Relaxed structures from a DFT study of these cases:
- dicarbonyl(methylcyclopentadienyl)(nitrosyl)molybdenum adsorbed on a full inhibitor layer of bis(dimethylamino)dimethylsilane (bound by SiMe2(NMe2)2 → SiC4H12N* + C2H6N*; 1.1 per nm²) on bare TiN(100)
- the reaction Mo(MeCp)(CO)2(NO) → O* + C8H7MoNO2* (Mo(MeCp)(CO)2(NO) = dicarbonyl(methylcyclopentadienyl)(nitrosyl)molybdenum) at a full inhibitor layer of bis(dimethylamino)dimethylsilane (bound by SiMe2(NMe2)2 → SiC4H12N* + C2H6N*; 1.1 per nm²) on bare TiN(100)
- the reaction Mo(MeCp)(CO)2(NO) → Mo(MeCp)(CO)2(NO)* (between the inhibitors; Mo(MeCp)(CO)2(NO) = dicarbonyl(methylcyclopentadienyl)(nitrosyl)molybdenum) at a full inhibitor layer of bis(dimethylamino)dimethylsilane (bound by SiMe2(NMe2)2 → SiC4H12N* + C2H6N*; 1.1 per nm²) on bare TiN(100)
- dicarbonyl(methylcyclopentadienyl)(nitrosyl)molybdenum adsorbed on a full inhibitor layer of bis(dimethylamino)dimethylsilane (bound by SiMe2(NMe2)2 → SiC4H12N* + C2H6N*; 1.1 per nm²), less one molecule per cell, on bare TiN(100)
- the reaction Mo(MeCp)(CO)2(NO) → O* + C8H7MoNO2* (Mo(MeCp)(CO)2(NO) = dicarbonyl(methylcyclopentadienyl)(nitrosyl)molybdenum) at a full inhibitor layer of bis(dimethylamino)dimethylsilane (bound by SiMe2(NMe2)2 → SiC4H12N* + C2H6N*; 1.1 per nm²), less one molecule per cell, on bare TiN(100)

They can include metastable forms and reference structures, such as a clean host or a free molecule. Learned potentials proposed many of the starting structures, and made any amorphous part.

A slab (C14H25MoN83O3SiTi80), relaxed in r2SCAN+rVV10 with the first 80 atoms held:
207
Lattice="13.3585 0 0 0 13.3585 0 0 0 25" pbc="T T F"
N 0 0 6
N 6.679 0 6
Ti 4.676 0.668 6
Ti 11.355 0.668 6
N 2.672 1.336 6
N 9.351 1.336 6
Ti 0.668 2.004 6
Ti 7.347 2.004 6
N 5.343 2.672 6
N 12.023 2.672 6
Ti 3.34 3.34 6
Ti 10.019 3.34 6
N 1.336 4.008 6
N 8.015 4.008 6
Ti 6.011 4.676 6
Ti 12.691 4.676 6
N 4.008 5.343 6
N 10.687 5.343 6
Ti 2.004 6.011 6
Ti 8.683 6.011 6
N 0 6.679 6
N 6.679 6.679 6
Ti 4.676 7.347 6
Ti 11.355 7.347 6
N 2.672 8.015 6
N 9.351 8.015 6
Ti 0.668 8.683 6
Ti 7.347 8.683 6
N 5.343 9.351 6
N 12.023 9.351 6
Ti 3.34 10.019 6
Ti 10.019 10.019 6
N 1.336 10.687 6
N 8.015 10.687 6
Ti 6.011 11.355 6
Ti 12.691 11.355 6
N 4.008 12.023 6
N 10.687 12.023 6
Ti 2.004 12.691 6
Ti 8.683 12.691 6
Ti 0 0 8.112
Ti 6.679 0 8.112
N 4.676 0.668 8.112
N 11.355 0.668 8.112
Ti 2.672 1.336 8.112
Ti 9.351 1.336 8.112
N 0.668 2.004 8.112
N 7.347 2.004 8.112
Ti 5.343 2.672 8.112
Ti 12.023 2.672 8.112
N 3.34 3.34 8.112
N 10.019 3.34 8.112
Ti 1.336 4.008 8.112
Ti 8.015 4.008 8.112
N 6.011 4.676 8.112
N 12.691 4.676 8.112
Ti 4.008 5.343 8.112
Ti 10.687 5.343 8.112
N 2.004 6.011 8.112
N 8.683 6.011 8.112
Ti 0 6.679 8.112
Ti 6.679 6.679 8.112
N 4.676 7.347 8.112
N 11.355 7.347 8.112
Ti 2.672 8.015 8.112
Ti 9.351 8.015 8.112
N 0.668 8.683 8.112
N 7.347 8.683 8.112
Ti 5.343 9.351 8.112
Ti 12.023 9.351 8.112
N 3.34 10.019 8.112
N 10.019 10.019 8.112
Ti 1.336 10.687 8.112
Ti 8.015 10.687 8.112
N 6.011 11.355 8.112
N 12.691 11.355 8.112
Ti 4.008 12.023 8.112
Ti 10.687 12.023 8.112
N 2.004 12.691 8.112
N 8.683 12.691 8.112
Ti 4.689 0.663 10.233
Ti 11.351 0.66 10.211
N 2.674 1.327 10.241
N 9.353 1.339 10.232
Ti 0.672 2.009 10.219
Ti 7.336 1.986 10.23
N 5.342 2.668 10.236
N 12.021 2.672 10.235
Ti 3.341 3.33 10.221
Ti 10.017 3.341 10.213
N 1.335 4.011 10.234
N 8.017 4.014 10.236
Ti 6.006 4.669 10.229
Ti 12.689 4.681 10.214
N 10.687 5.348 10.237
N 4.01 5.353 10.237
Ti 2.008 6.008 10.216
Ti 8.695 6.04 10.21
N 6.68 6.679 10.238
N 13.356 6.687 10.243
Ti 4.688 7.38 10.206
Ti 11.338 7.366 10.224
N 2.668 8.015 10.234
Ti 0.658 8.703 10.222
Ti 7.338 8.689 10.227
Ti 3.36 10.016 10.235
Ti 10.028 9.999 10.237
N 1.335 10.683 10.248
N 8.018 10.686 10.242
Ti 5.996 11.345 10.242
Ti 12.679 11.344 10.221
N 4.006 12.022 10.24
N 10.682 12.018 10.244
Ti 2.005 12.67 10.236
Ti 8.675 12.696 10.236
N 6.678 13.348 10.242
N 13.356 13.355 10.236
N 9.347 8.022 10.266
N 5.348 9.352 10.259
N 12.021 9.352 10.257
Ti 2.58 1.366 12.228
Ti 9.37 1.362 12.223
Ti 12.033 2.675 12.226
Ti 5.358 2.765 12.233
Ti 1.334 4.026 12.226
Ti 8.028 4.008 12.218
Ti 3.989 5.348 12.223
Ti 10.688 5.339 12.225
Ti 0.006 6.677 12.232
Ti 6.678 6.661 12.226
Ti 2.672 8.016 12.224
Ti 8.02 10.671 12.227
Ti 3.968 11.931 12.244
Ti 13.347 13.346 12.223
N 4.667 7.322 12.323
N 11.374 7.336 12.329
N 0.668 8.66 12.32
Ti 12.021 9.356 12.315
N 10.016 10.033 12.33
Ti 1.308 10.687 12.319
N 6.011 11.354 12.347
N 12.68 11.37 12.311
Ti 10.673 12.055 12.308
Ti 6.801 13.346 12.313
N 11.361 0.687 12.36
N 0.663 2.008 12.393
N 7.35 2.017 12.367
N 3.333 3.342 12.384
N 10.024 3.346 12.384
N 6.011 4.682 12.401
N 12.69 4.681 12.383
N 2.002 6.015 12.386
N 8.682 5.994 12.35
N 7.341 8.679 12.352
N 3.337 10.008 12.362
N 1.996 12.699 12.379
N 8.696 12.695 12.379
Ti 9.355 8.001 12.459
Ti 5.352 9.322 12.566
N 4.659 0.677 12.674
Si 4.907 0.517 14.389
O 9.591 8.052 14.352
N 5.256 9.133 14.528
O 0.976 10.508 14.462
O 10.733 12.002 14.543
N 6.619 0.042 14.633
H 3.154 9.12 14.675
H 3.932 11.537 14.699
C 13.315 9.988 14.848
H 6.222 11.322 14.838
H 7.37 2.015 14.855
H 5.157 2.993 14.891
H 7.334 9.089 14.916
H 7.925 11.802 15.046
H 8.561 0.719 15.068
C 11.128 11.02 15.092
C 3.833 12.539 15.142
H 2.775 12.805 15.112
H 3.947 7.594 15.172
C 4.036 8.699 15.168
C 6.883 12.084 15.243
C 7.524 1.018 15.26
C 4.606 2.132 15.29
H 3.546 2.398 15.253
N 10.419 8.324 15.277
C 6.392 8.737 15.334
H 6.472 7.635 15.417
Mo 11.803 9.431 15.895
H 3.996 9.021 16.22
H 4.122 12.405 16.19
H 7.382 1.043 16.348
H 4.896 2.036 16.341
H 6.756 12.126 16.333
H 6.302 9.119 16.363
H 1.051 8.604 17.378
H 9.509 7.461 17.623
C 0.039 8.868 17.647
H 12.364 6.884 17.685
C 12.316 7.954 17.821
C 12.923 10.168 17.92
H 0.136 11.081 17.86
C 11.165 8.685 18.182
C 11.53 10.063 18.188
C 9.809 8.123 18.439
H 10.868 10.88 18.436
H 9.066 8.918 18.516
H 9.791 7.553 19.371

A slab (C14H25MoN83O3SiTi80), relaxed in r2SCAN+rVV10 with the first 80 atoms held:
207
Lattice="13.3585 0 0 0 13.3585 0 0 0 25" pbc="T T F"
N 0 0 6
N 6.679 0 6
Ti 4.676 0.668 6
Ti 11.355 0.668 6
N 2.672 1.336 6
N 9.351 1.336 6
Ti 0.668 2.004 6
Ti 7.347 2.004 6
N 5.343 2.672 6
N 12.023 2.672 6
Ti 3.34 3.34 6
Ti 10.019 3.34 6
N 1.336 4.008 6
N 8.015 4.008 6
Ti 6.011 4.676 6
Ti 12.691 4.676 6
N 4.008 5.343 6
N 10.687 5.343 6
Ti 2.004 6.011 6
Ti 8.683 6.011 6
N 0 6.679 6
N 6.679 6.679 6
Ti 4.676 7.347 6
Ti 11.355 7.347 6
N 2.672 8.015 6
N 9.351 8.015 6
Ti 0.668 8.683 6
Ti 7.347 8.683 6
N 5.343 9.351 6
N 12.023 9.351 6
Ti 3.34 10.019 6
Ti 10.019 10.019 6
N 1.336 10.687 6
N 8.015 10.687 6
Ti 6.011 11.355 6
Ti 12.691 11.355 6
N 4.008 12.023 6
N 10.687 12.023 6
Ti 2.004 12.691 6
Ti 8.683 12.691 6
Ti 0 0 8.112
Ti 6.679 0 8.112
N 4.676 0.668 8.112
N 11.355 0.668 8.112
Ti 2.672 1.336 8.112
Ti 9.351 1.336 8.112
N 0.668 2.004 8.112
N 7.347 2.004 8.112
Ti 5.343 2.672 8.112
Ti 12.023 2.672 8.112
N 3.34 3.34 8.112
N 10.019 3.34 8.112
Ti 1.336 4.008 8.112
Ti 8.015 4.008 8.112
N 6.011 4.676 8.112
N 12.691 4.676 8.112
Ti 4.008 5.343 8.112
Ti 10.687 5.343 8.112
N 2.004 6.011 8.112
N 8.683 6.011 8.112
Ti 0 6.679 8.112
Ti 6.679 6.679 8.112
N 4.676 7.347 8.112
N 11.355 7.347 8.112
Ti 2.672 8.015 8.112
Ti 9.351 8.015 8.112
N 0.668 8.683 8.112
N 7.347 8.683 8.112
Ti 5.343 9.351 8.112
Ti 12.023 9.351 8.112
N 3.34 10.019 8.112
N 10.019 10.019 8.112
Ti 1.336 10.687 8.112
Ti 8.015 10.687 8.112
N 6.011 11.355 8.112
N 12.691 11.355 8.112
Ti 4.008 12.023 8.112
Ti 10.687 12.023 8.112
N 2.004 12.691 8.112
N 8.683 12.691 8.112
Ti 4.69 0.662 10.239
Ti 11.356 0.661 10.208
N 2.674 1.327 10.241
N 9.354 1.337 10.231
Ti 0.675 2.011 10.221
Ti 7.337 1.988 10.23
N 5.343 2.669 10.235
N 12.022 2.672 10.232
Ti 3.342 3.332 10.22
Ti 10.016 3.337 10.208
N 1.336 4.012 10.234
N 8.017 4.014 10.234
Ti 6.006 4.67 10.226
Ti 12.688 4.677 10.212
N 4.011 5.354 10.235
N 10.688 5.351 10.236
Ti 2.011 6.011 10.215
Ti 8.693 6.037 10.216
N 0.003 6.686 10.242
N 6.681 6.68 10.238
Ti 4.69 7.378 10.206
Ti 11.358 7.384 10.218
N 2.662 8.017 10.243
Ti 0.636 8.713 10.231
Ti 7.335 8.692 10.225
Ti 3.359 10.013 10.237
Ti 10.056 10.004 10.234
N 1.336 10.684 10.246
N 8.022 10.685 10.242
Ti 5.992 11.348 10.237
Ti 12.673 11.323 10.231
N 4.003 12.022 10.238
Ti 2.002 12.668 10.235
Ti 8.672 12.695 10.237
N 6.678 13.349 10.24
N 13.355 13.349 10.242
N 9.348 8.023 10.255
N 5.347 9.352 10.257
N 12.022 9.352 10.282
N 10.684 12.023 10.251
Ti 13.353 0.001 12.227
Ti 2.584 1.368 12.227
Ti 9.369 1.363 12.221
Ti 12.033 2.675 12.223
Ti 5.361 2.766 12.233
Ti 1.335 4.022 12.226
Ti 8.031 4.015 12.219
Ti 3.988 5.348 12.221
Ti 10.688 5.332 12.221
Ti 0.017 6.673 12.223
Ti 6.675 6.662 12.229
Ti 2.683 8.016 12.23
Ti 8.015 10.669 12.224
Ti 3.969 11.931 12.242
N 11.362 0.69 12.349
N 4.666 7.323 12.325
N 11.375 7.298 12.27
N 0.668 8.658 12.348
N 9.992 10.057 12.29
Ti 1.298 10.685 12.319
N 6.011 11.356 12.343
N 12.681 11.378 12.327
Ti 10.677 12.064 12.308
Ti 6.801 13.346 12.311
N 0.664 2.009 12.397
N 7.351 2.018 12.365
N 3.336 3.342 12.383
N 10.025 3.343 12.381
N 6.011 4.682 12.4
N 12.692 4.681 12.385
N 2.006 6.014 12.389
N 8.685 6 12.381
Ti 9.335 7.978 12.379
N 7.345 8.678 12.356
N 3.34 10.008 12.354
N 1.998 12.703 12.365
N 8.696 12.696 12.378
Ti 5.362 9.322 12.556
N 4.661 0.678 12.668
Ti 11.968 9.314 12.671
O 9.844 8.179 14.33
N 10.982 8.814 14.308
Si 4.914 0.524 14.384
N 5.296 9.129 14.523
O 1.203 10.662 14.467
N 6.625 0.044 14.628
O 10.739 12.202 14.609
H 3.196 9.094 14.679
H 3.924 11.553 14.703
H 6.219 11.324 14.833
H 7.385 2.012 14.85
H 5.187 3.001 14.875
H 7.376 9.093 14.895
C 0.139 10.228 14.854
H 7.925 11.798 15.032
H 8.571 0.71 15.064
C 3.838 12.557 15.145
H 2.78 12.826 15.119
H 3.57 2.422 15.236
H 4.008 7.578 15.177
C 4.084 8.684 15.17
C 11.211 11.282 15.202
C 6.885 12.084 15.235
C 7.535 1.015 15.255
C 4.627 2.147 15.276
C 6.438 8.734 15.318
H 6.522 7.631 15.393
H 0.418 6.392 15.676
Mo 11.98 9.626 15.787
H 1.603 7.6 16.181
H 4.043 9.008 16.222
H 4.131 12.422 16.192
H 7.393 1.04 16.343
H 4.915 2.052 16.327
H 6.764 12.124 16.326
H 6.355 9.109 16.35
H 11.178 6.737 16.497
C 0.763 6.993 16.522
C 11.631 7.572 17.012
C 13.022 7.845 17.066
H 1.14 6.303 17.283
C 10.927 8.603 17.686
H 9.856 8.673 17.799
C 13.176 9.075 17.775
H 0.759 9.559 17.987
C 11.89 9.543 18.149
H 11.68 10.446 18.703

A slab (C6H18N82SiTi80), relaxed in r2SCAN+rVV10 with the first 80 atoms held:
187
Lattice="13.3585 0 0 0 13.3585 0 0 0 25" pbc="T T F"
N 0 0 6
N 6.679 0 6
Ti 4.676 0.668 6
Ti 11.355 0.668 6
N 2.672 1.336 6
N 9.351 1.336 6
Ti 0.668 2.004 6
Ti 7.347 2.004 6
N 5.343 2.672 6
N 12.023 2.672 6
Ti 3.34 3.34 6
Ti 10.019 3.34 6
N 1.336 4.008 6
N 8.015 4.008 6
Ti 6.011 4.676 6
Ti 12.691 4.676 6
N 4.008 5.343 6
N 10.687 5.343 6
Ti 2.004 6.011 6
Ti 8.683 6.011 6
N 0 6.679 6
N 6.679 6.679 6
Ti 4.676 7.347 6
Ti 11.355 7.347 6
N 2.672 8.015 6
N 9.351 8.015 6
Ti 0.668 8.683 6
Ti 7.347 8.683 6
N 5.343 9.351 6
N 12.023 9.351 6
Ti 3.34 10.019 6
Ti 10.019 10.019 6
N 1.336 10.687 6
N 8.015 10.687 6
Ti 6.011 11.355 6
Ti 12.691 11.355 6
N 4.008 12.023 6
N 10.687 12.023 6
Ti 2.004 12.691 6
Ti 8.683 12.691 6
Ti 0 0 8.112
Ti 6.679 0 8.112
N 4.676 0.668 8.112
N 11.355 0.668 8.112
Ti 2.672 1.336 8.112
Ti 9.351 1.336 8.112
N 0.668 2.004 8.112
N 7.347 2.004 8.112
Ti 5.343 2.672 8.112
Ti 12.023 2.672 8.112
N 3.34 3.34 8.112
N 10.019 3.34 8.112
Ti 1.336 4.008 8.112
Ti 8.015 4.008 8.112
N 6.011 4.676 8.112
N 12.691 4.676 8.112
Ti 4.008 5.343 8.112
Ti 10.687 5.343 8.112
N 2.004 6.011 8.112
N 8.683 6.011 8.112
Ti 0 6.679 8.112
Ti 6.679 6.679 8.112
N 4.676 7.347 8.112
N 11.355 7.347 8.112
Ti 2.672 8.015 8.112
Ti 9.351 8.015 8.112
N 0.668 8.683 8.112
N 7.347 8.683 8.112
Ti 5.343 9.351 8.112
Ti 12.023 9.351 8.112
N 3.34 10.019 8.112
N 10.019 10.019 8.112
Ti 1.336 10.687 8.112
Ti 8.015 10.687 8.112
N 6.011 11.355 8.112
N 12.691 11.355 8.112
Ti 4.008 12.023 8.112
Ti 10.687 12.023 8.112
N 2.004 12.691 8.112
N 8.683 12.691 8.112
Ti 4.692 0.663 10.23
Ti 11.356 0.667 10.211
N 2.677 1.331 10.241
N 9.355 1.339 10.234
Ti 0.67 2.003 10.222
Ti 7.339 1.992 10.234
N 5.343 2.669 10.237
N 12.022 2.673 10.237
Ti 3.341 3.328 10.223
Ti 10.019 3.344 10.213
N 1.334 4.009 10.237
N 8.016 4.011 10.236
Ti 6.006 4.671 10.227
Ti 12.688 4.681 10.217
N 10.687 5.346 10.237
N 4.007 5.351 10.238
Ti 2.004 6.011 10.217
Ti 8.688 6.02 10.216
N 0.003 6.681 10.239
N 6.679 6.68 10.239
Ti 11.359 7.346 10.221
Ti 4.682 7.373 10.208
N 2.669 8.015 10.236
N 9.343 8.019 10.241
Ti 0.664 8.685 10.219
Ti 7.312 8.696 10.221
N 12.022 9.351 10.237
Ti 3.373 10.012 10.231
Ti 10.022 10.014 10.217
N 1.341 10.683 10.238
N 8.016 10.686 10.239
Ti 6.002 11.351 10.241
Ti 12.688 11.354 10.211
N 4.009 12.023 10.239
N 10.682 12.023 10.238
Ti 2.01 12.69 10.23
Ti 8.664 12.698 10.235
N 6.678 13.353 10.243
N 13.357 13.356 10.237
N 5.344 9.353 10.262
Ti 2.58 1.367 12.23
Ti 9.375 1.357 12.225
Ti 12.032 2.672 12.23
Ti 5.361 2.768 12.234
Ti 1.333 4.024 12.227
Ti 8.033 4.015 12.224
Ti 3.986 5.349 12.224
Ti 10.686 5.343 12.23
Ti 0.003 6.68 12.233
Ti 6.677 6.665 12.228
Ti 2.671 8.02 12.229
Ti 9.355 8.011 12.227
Ti 12.02 9.354 12.23
Ti 1.308 10.687 12.223
Ti 8.019 10.67 12.226
Ti 3.971 11.931 12.24
Ti 10.68 12.025 12.23
Ti 13.345 13.345 12.228
N 4.667 7.324 12.328
Ti 6.808 13.344 12.314
N 11.359 0.671 12.384
N 0.662 2.007 12.399
N 7.353 2.017 12.371
N 3.334 3.343 12.385
N 10.026 3.345 12.388
N 6.011 4.684 12.403
N 12.689 4.682 12.386
N 2 6.017 12.388
N 8.689 6.014 12.387
N 11.355 7.348 12.386
N 0.661 8.684 12.388
N 7.355 8.676 12.364
N 3.328 10.015 12.372
N 10.02 10.012 12.389
N 6.014 11.357 12.35
N 12.685 11.353 12.387
N 1.996 12.691 12.386
N 8.71 12.686 12.4
Ti 5.359 9.325 12.54
N 4.658 0.677 12.682
Si 4.905 0.533 14.391
N 5.279 9.151 14.529
N 6.615 0.055 14.647
H 3.184 9.095 14.681
H 3.945 11.558 14.736
H 7.36 2.028 14.862
H 5.169 3.007 14.892
H 7.348 9.141 14.906
H 6.208 11.337 14.853
H 7.911 11.809 15.048
H 8.555 0.742 15.074
H 2.779 12.836 15.127
H 3.553 2.424 15.245
H 3.996 7.581 15.163
C 4.074 8.687 15.173
C 3.836 12.563 15.17
C 7.516 1.033 15.271
C 4.61 2.151 15.29
C 6.418 8.749 15.321
C 6.873 12.099 15.256
H 6.525 7.646 15.37
H 4.029 8.996 16.23
H 4.12 12.449 16.222
H 4.894 2.054 16.343
H 6.754 12.14 16.347
H 7.378 1.06 16.36
H 6.33 9.098 16.363

A slab (C6H18N82SiTi80), relaxed in r2SCAN+rVV10 with the first 80 atoms held:
187
Lattice="13.3585 0 0 0 13.3585 0 0 0 25" pbc="T T F"
N 0 0 6
N 6.679 0 6
Ti 4.676 0.668 6
Ti 11.355 0.668 6
N 2.672 1.336 6
N 9.351 1.336 6
Ti 0.668 2.004 6
Ti 7.347 2.004 6
N 5.343 2.672 6
N 12.023 2.672 6
Ti 3.34 3.34 6
Ti 10.019 3.34 6
N 1.336 4.008 6
N 8.015 4.008 6
Ti 6.011 4.676 6
Ti 12.691 4.676 6
N 4.008 5.343 6
N 10.687 5.343 6
Ti 2.004 6.011 6
Ti 8.683 6.011 6
N 0 6.679 6
N 6.679 6.679 6
Ti 4.676 7.347 6
Ti 11.355 7.347 6
N 2.672 8.015 6
N 9.351 8.015 6
Ti 0.668 8.683 6
Ti 7.347 8.683 6
N 5.343 9.351 6
N 12.023 9.351 6
Ti 3.34 10.019 6
Ti 10.019 10.019 6
N 1.336 10.687 6
N 8.015 10.687 6
Ti 6.011 11.355 6
Ti 12.691 11.355 6
N 4.008 12.023 6
N 10.687 12.023 6
Ti 2.004 12.691 6
Ti 8.683 12.691 6
Ti 0 0 8.112
Ti 6.679 0 8.112
N 4.676 0.668 8.112
N 11.355 0.668 8.112
Ti 2.672 1.336 8.112
Ti 9.351 1.336 8.112
N 0.668 2.004 8.112
N 7.347 2.004 8.112
Ti 5.343 2.672 8.112
Ti 12.023 2.672 8.112
N 3.34 3.34 8.112
N 10.019 3.34 8.112
Ti 1.336 4.008 8.112
Ti 8.015 4.008 8.112
N 6.011 4.676 8.112
N 12.691 4.676 8.112
Ti 4.008 5.343 8.112
Ti 10.687 5.343 8.112
N 2.004 6.011 8.112
N 8.683 6.011 8.112
Ti 0 6.679 8.112
Ti 6.679 6.679 8.112
N 4.676 7.347 8.112
N 11.355 7.347 8.112
Ti 2.672 8.015 8.112
Ti 9.351 8.015 8.112
N 0.668 8.683 8.112
N 7.347 8.683 8.112
Ti 5.343 9.351 8.112
Ti 12.023 9.351 8.112
N 3.34 10.019 8.112
N 10.019 10.019 8.112
Ti 1.336 10.687 8.112
Ti 8.015 10.687 8.112
N 6.011 11.355 8.112
N 12.691 11.355 8.112
Ti 4.008 12.023 8.112
Ti 10.687 12.023 8.112
N 2.004 12.691 8.112
N 8.683 12.691 8.112
Ti 4.692 0.663 10.229
Ti 11.355 0.667 10.211
N 2.677 1.331 10.241
N 9.354 1.339 10.234
Ti 0.67 2.003 10.222
Ti 7.339 1.992 10.234
N 5.343 2.669 10.237
N 12.022 2.673 10.237
Ti 3.341 3.328 10.223
Ti 10.019 3.343 10.213
N 1.334 4.009 10.237
N 8.016 4.011 10.236
Ti 6.006 4.671 10.228
Ti 12.688 4.68 10.217
N 10.687 5.346 10.237
N 4.007 5.351 10.238
Ti 2.004 6.011 10.217
Ti 8.688 6.02 10.216
N 0.002 6.68 10.239
N 6.679 6.68 10.239
Ti 11.358 7.346 10.222
Ti 4.682 7.373 10.208
N 2.669 8.015 10.236
N 9.343 8.019 10.241
Ti 0.664 8.685 10.219
Ti 7.312 8.696 10.221
N 12.022 9.352 10.236
Ti 3.373 10.012 10.23
Ti 10.021 10.014 10.217
N 1.341 10.684 10.238
N 8.016 10.686 10.239
Ti 6.003 11.351 10.241
Ti 12.688 11.354 10.211
N 4.009 12.023 10.239
N 10.682 12.023 10.238
Ti 2.011 12.69 10.23
Ti 8.663 12.699 10.235
N 6.678 13.353 10.243
N 13.357 13.356 10.237
N 5.344 9.353 10.262
Ti 2.58 1.367 12.23
Ti 9.375 1.357 12.225
Ti 12.033 2.673 12.231
Ti 5.36 2.768 12.234
Ti 1.334 4.024 12.228
Ti 8.032 4.014 12.224
Ti 3.987 5.35 12.224
Ti 10.686 5.343 12.23
Ti 0.002 6.68 12.232
Ti 6.677 6.665 12.228
Ti 2.671 8.02 12.229
Ti 9.356 8.012 12.227
Ti 12.021 9.354 12.229
Ti 1.308 10.688 12.223
Ti 8.018 10.67 12.227
Ti 3.972 11.931 12.239
Ti 10.68 12.024 12.23
Ti 13.345 13.346 12.228
N 4.667 7.324 12.328
Ti 6.808 13.345 12.314
N 11.359 0.671 12.384
N 0.662 2.007 12.399
N 7.353 2.017 12.371
N 3.334 3.343 12.386
N 10.026 3.345 12.388
N 6.011 4.684 12.403
N 12.689 4.682 12.386
N 2 6.018 12.388
N 8.689 6.015 12.386
N 11.354 7.347 12.387
N 0.662 8.684 12.387
N 7.355 8.676 12.364
N 3.328 10.016 12.371
N 10.02 10.012 12.391
N 6.014 11.357 12.35
N 12.685 11.353 12.387
N 1.996 12.691 12.386
N 8.71 12.687 12.399
Ti 5.359 9.325 12.541
N 4.658 0.678 12.683
Si 4.906 0.534 14.392
N 5.277 9.151 14.53
N 6.616 0.055 14.648
H 3.182 9.097 14.681
H 3.944 11.561 14.739
H 7.361 2.027 14.862
H 5.17 3.009 14.889
H 7.347 9.142 14.907
H 6.207 11.338 14.854
H 7.91 11.808 15.047
H 8.557 0.741 15.073
H 2.779 12.84 15.129
H 3.554 2.427 15.245
H 3.995 7.583 15.164
C 4.072 8.689 15.173
C 3.835 12.567 15.172
C 7.517 1.032 15.271
C 4.612 2.154 15.289
C 6.416 8.752 15.322
C 6.873 12.099 15.256
H 6.522 7.648 15.374
H 4.027 8.998 16.23
H 4.119 12.454 16.224
H 4.897 2.058 16.342
H 6.755 12.14 16.348
H 7.38 1.059 16.36
H 6.328 9.102 16.363
